Relaxed point defects in Lu2ZrO5 (Cmcm)

Each is one defect in a periodic cell, named by the atoms that it adds and removes. Nearby atoms may have rearranged, and its site needn't be the most stable one. Unless it was free, the lattice is the bulk crystal's, which may come from another functional.

One interstitial F atom (FLu20O50Zr10, net moment 1 μB), relaxed in r2SCAN with the lattice free:
81
Lattice="0.002 0.0286 10.7512 -0.077 -10.9306 -0.029 10.0265 -16.324 -0.0415" pbc="T T T"
Lu 9.959 -25.702 0.628
Lu 7.997 -20.246 0.635
Lu 5.962 -14.78 0.626
Lu 2.031 -3.897 0.655
O 3.954 -14.045 0.807
Lu 4.04 -9.302 0.805
O 5.982 -19.513 0.894
O 8 -14.065 0.851
O 1.974 -8.665 0.883
O -0.007 -3.201 0.879
O 3.824 -11.377 1.143
O 7.915 -22.299 1.2
O 5.905 -16.83 1.214
O 10.004 -16.824 1.216
O 2.005 -5.963 1.243
O 9.959 -24.413 2.623
Zr 7.908 -23.732 2.62
O 8 -18.944 2.643
Zr 5.991 -18.241 2.648
O 1.939 -13.57 2.635
O 5.956 -13.487 2.634
Zr 3.92 -12.803 2.624
O 4.01 -8.082 2.68
Zr 1.943 -7.379 2.674
Zr -0.006 -1.931 2.678
O 7.917 -22.286 4.038
O 5.926 -16.82 4.072
O 3.867 -11.365 4.07
O 1.988 -5.95 4.09
O 0.004 -0.485 4.094
O 5.968 -19.513 4.42
O 8 -14.057 4.44
O 3.951 -14.044 4.441
O 1.98 -8.654 4.475
O -0.01 -3.192 4.47
Lu 9.959 -25.691 4.613
Lu 7.994 -20.238 4.636
Lu 4.039 -9.326 4.618
Lu 5.963 -14.768 4.65
Lu 2.026 -3.885 4.677
Lu 7.915 -23.286 6.005
Lu 5.942 -17.857 6.036
Lu 10.007 -17.813 6.018
Lu 3.935 -12.343 6.108
Lu 1.952 -6.956 6.054
O 9.956 -23.991 6.189
O 7.975 -18.536 6.199
O 1.92 -13.155 6.212
O 5.966 -13.104 6.233
O 3.977 -7.729 6.295
O 4.602 -10.316 6.547
O 9.923 -26.69 6.569
O 8.01 -21.237 6.592
O 5.983 -15.808 6.597
O 2.002 -4.912 6.629
Zr 7.974 -19.792 8.008
O 5.958 -19.068 8.016
O 9.995 -19.068 8.011
Zr 5.991 -14.373 8.015
O 3.961 -13.755 8.013
O 8.02 -13.627 8.024
O 3.121 -10.95 8.046
Zr 3.989 -8.983 8.005
Zr -0.06 -8.934 8.033
O 1.969 -8.212 8.038
Zr 2.004 -3.461 8.042
O 8.026 -21.221 9.429
O 5.977 -15.803 9.439
O -0.067 -10.353 9.461
O 2.017 -4.907 9.461
F 4.888 -10.245 9.685
O 9.966 -23.982 9.8
O 7.968 -18.523 9.82
O 1.931 -13.126 9.805
O 5.966 -13.073 9.784
O 3.978 -7.797 9.834
Lu 3.943 -12.305 9.878
Lu 7.925 -23.275 9.984
Lu 5.93 -17.859 10.003
Lu 10.006 -17.804 10.002
Lu 1.968 -6.959 10.033
